Relaxed surfaces of PdTeI (P42/mmc)

Miller indices refer to the conventional cell with roughly a = 8.0 Å, c = 5.8 Å. A slab's termination, or an adsorbate's site, needn't be the most stable one. Unless it was free, the lattice is the bulk crystal's, which may come from another functional.

A (100) slab (8 I, 8 Pd and 8 Te atoms), relaxed in RPBE:
24
Lattice="5.8261 0 0 0 8.2716 0 0 0 30.8232" pbc="T T F"
I 0 0.904 6.772
Pd 0 0.034 9.255
I 2.913 4.153 9.251
Te 2.913 8.266 9.445
Pd 2.913 2.054 11.131
Pd 2.913 6.224 11.146
Te 0 1.691 11.302
Te 0 6.613 11.265
Te 2.913 0.006 12.824
I 2.913 4.135 13.014
Pd 0 0.008 13.327
I 0 1.856 15.421
I 0 6.416 15.402
Pd 0 8.264 17.496
I 2.913 4.137 17.809
Te 2.913 8.266 17.999
Te 0 6.581 19.521
Te 0 1.658 19.558
Pd 2.913 2.047 19.677
Pd 2.913 6.217 19.692
Te 2.913 0.005 21.378
I 2.913 4.119 21.572
Pd 0 8.238 21.568
I 0 7.367 24.051

A (100) slab with S added as an adsorbate (16 I, 16 Pd, 1 S and 16 Te atoms), relaxed in RPBE with the first 26 atoms held:
49
Lattice="5.8261 8.2716 0 -5.8261 8.2716 0 0 0 30.8232" pbc="T T F"
I 0 0.904 5.522
I 0 9.176 5.522
Pd 0 0.034 8.005
I -2.913 4.153 8.001
I 2.913 4.153 8.001
Pd 0 8.305 8.005
Te -2.913 8.266 8.195
Te 2.913 8.266 8.195
Pd -2.913 6.224 9.896
Pd 2.913 6.224 9.896
Pd -2.913 10.326 9.881
Pd 2.913 10.326 9.881
Te 0 6.613 10.015
Te 0 14.885 10.015
Te 0 1.691 10.052
Te 0 9.962 10.052
Te -2.913 8.277 11.574
Te 2.913 8.277 11.574
I -2.913 4.135 11.764
I 2.913 4.135 11.764
Pd 0 0.008 12.077
Pd 0 8.28 12.077
I 0 1.856 14.171
I 0 6.416 14.152
I 0 10.127 14.171
I 0 14.687 14.152
Pd 0 8.259 16.221
Pd 0 16.539 16.276
I -2.924 12.387 16.522
I 2.924 12.387 16.522
Te -2.916 8.249 16.737
Te 2.916 8.249 16.737
Te 0 6.502 18.171
Te 0 9.977 18.225
Te 0 1.652 18.346
Te 0 14.841 18.332
Pd -2.878 6.186 18.404
Pd 2.878 6.186 18.404
Pd -2.903 10.312 18.397
Pd 2.903 10.312 18.397
Te -2.732 8.254 20.07
Te 2.732 8.254 20.07
Pd 0 8.227 20.201
I -2.893 4.107 20.302
I 2.893 4.107 20.302
Pd 0 16.534 20.359
S 0 1.256 22.354
I 0 7.284 22.701
I 0 15.476 23.006

A (100) slab with S added as an adsorbate (16 I, 16 Pd, 1 S and 16 Te atoms), relaxed in RPBE with the first 26 atoms held:
49
Lattice="5.8261 8.2716 0 -5.8261 8.2716 0 0 0 30.8232" pbc="T T F"
I 0 0.904 5.522
I 0 9.176 5.522
Pd 0 0.034 8.005
I -2.913 4.153 8.001
I 2.913 4.153 8.001
Pd 0 8.305 8.005
Te -2.913 8.266 8.195
Te 2.913 8.266 8.195
Pd -2.913 6.224 9.896
Pd 2.913 6.224 9.896
Pd -2.913 10.326 9.881
Pd 2.913 10.326 9.881
Te 0 6.613 10.015
Te 0 14.885 10.015
Te 0 1.691 10.052
Te 0 9.962 10.052
Te -2.913 8.277 11.574
Te 2.913 8.277 11.574
I -2.913 4.135 11.764
I 2.913 4.135 11.764
Pd 0 0.008 12.077
Pd 0 8.28 12.077
I 0 1.856 14.171
I 0 6.416 14.152
I 0 10.127 14.171
I 0 14.687 14.152
Pd -5.812 8.266 16.228
Pd -0.014 8.266 16.228
I 2.913 4.348 16.443
I -2.913 4.179 16.632
Te 2.913 8.377 16.744
Te -2.913 8.224 16.841
Te 0.222 1.676 18.277
Te 0.025 6.618 18.282
Te -0.222 9.947 18.277
Pd -2.913 10.375 18.328
Te -0.025 14.889 18.282
Pd 2.913 6.304 18.405
Pd 2.913 10.389 18.457
Pd -2.913 6.207 18.586
Te 2.913 8.347 20.107
I 2.913 4.202 20.274
Pd -5.801 8.298 20.329
Pd -0.025 8.298 20.329
Te -2.913 8.204 20.404
I 2.913 12.35 20.399
S -2.913 7.309 22.808
I -0.189 7.365 22.845
I 0.189 15.637 22.845

A (100) slab (16 I, 16 Pd and 16 Te atoms), relaxed in RPBE with the first 26 atoms held:
48
Lattice="5.8261 8.2716 0 -5.8261 8.2716 0 0 0 30.8232" pbc="T T F"
I 0 0.904 5.522
I 0 9.176 5.522
Pd 0 0.034 8.005
I -2.913 4.153 8.001
I 2.913 4.153 8.001
Pd 0 8.305 8.005
Te -2.913 8.266 8.195
Te 2.913 8.266 8.195
Pd -2.913 6.224 9.896
Pd 2.913 6.224 9.896
Pd -2.913 10.326 9.881
Pd 2.913 10.326 9.881
Te 0 6.613 10.015
Te 0 14.885 10.015
Te 0 1.691 10.052
Te 0 9.962 10.052
Te -2.913 8.277 11.574
Te 2.913 8.277 11.574
I -2.913 4.135 11.764
I 2.913 4.135 11.764
Pd 0 0.008 12.077
Pd 0 8.28 12.077
I 0 1.856 14.171
I 0 6.416 14.152
I 0 10.127 14.171
I 0 14.687 14.152
Pd -0.007 8.256 16.229
Pd -0.008 16.529 16.226
I 2.906 4.142 16.568
I 2.906 12.414 16.569
Te -2.921 8.272 16.757
Te 2.904 8.274 16.758
Te -0.009 1.645 18.29
Te -0.009 6.617 18.299
Te -0.01 9.911 18.302
Te -0.011 14.887 18.292
Pd -2.925 6.218 18.442
Pd 2.902 6.218 18.442
Pd -2.926 10.324 18.439
Pd 2.906 10.326 18.439
Te -2.939 8.277 20.13
Te 2.917 8.278 20.129
I 2.898 4.128 20.329
Pd -0.012 8.257 20.34
Pd 5.815 8.265 20.334
I 2.902 12.4 20.33
I -0.015 7.412 22.827
I -0.01 15.834 22.866
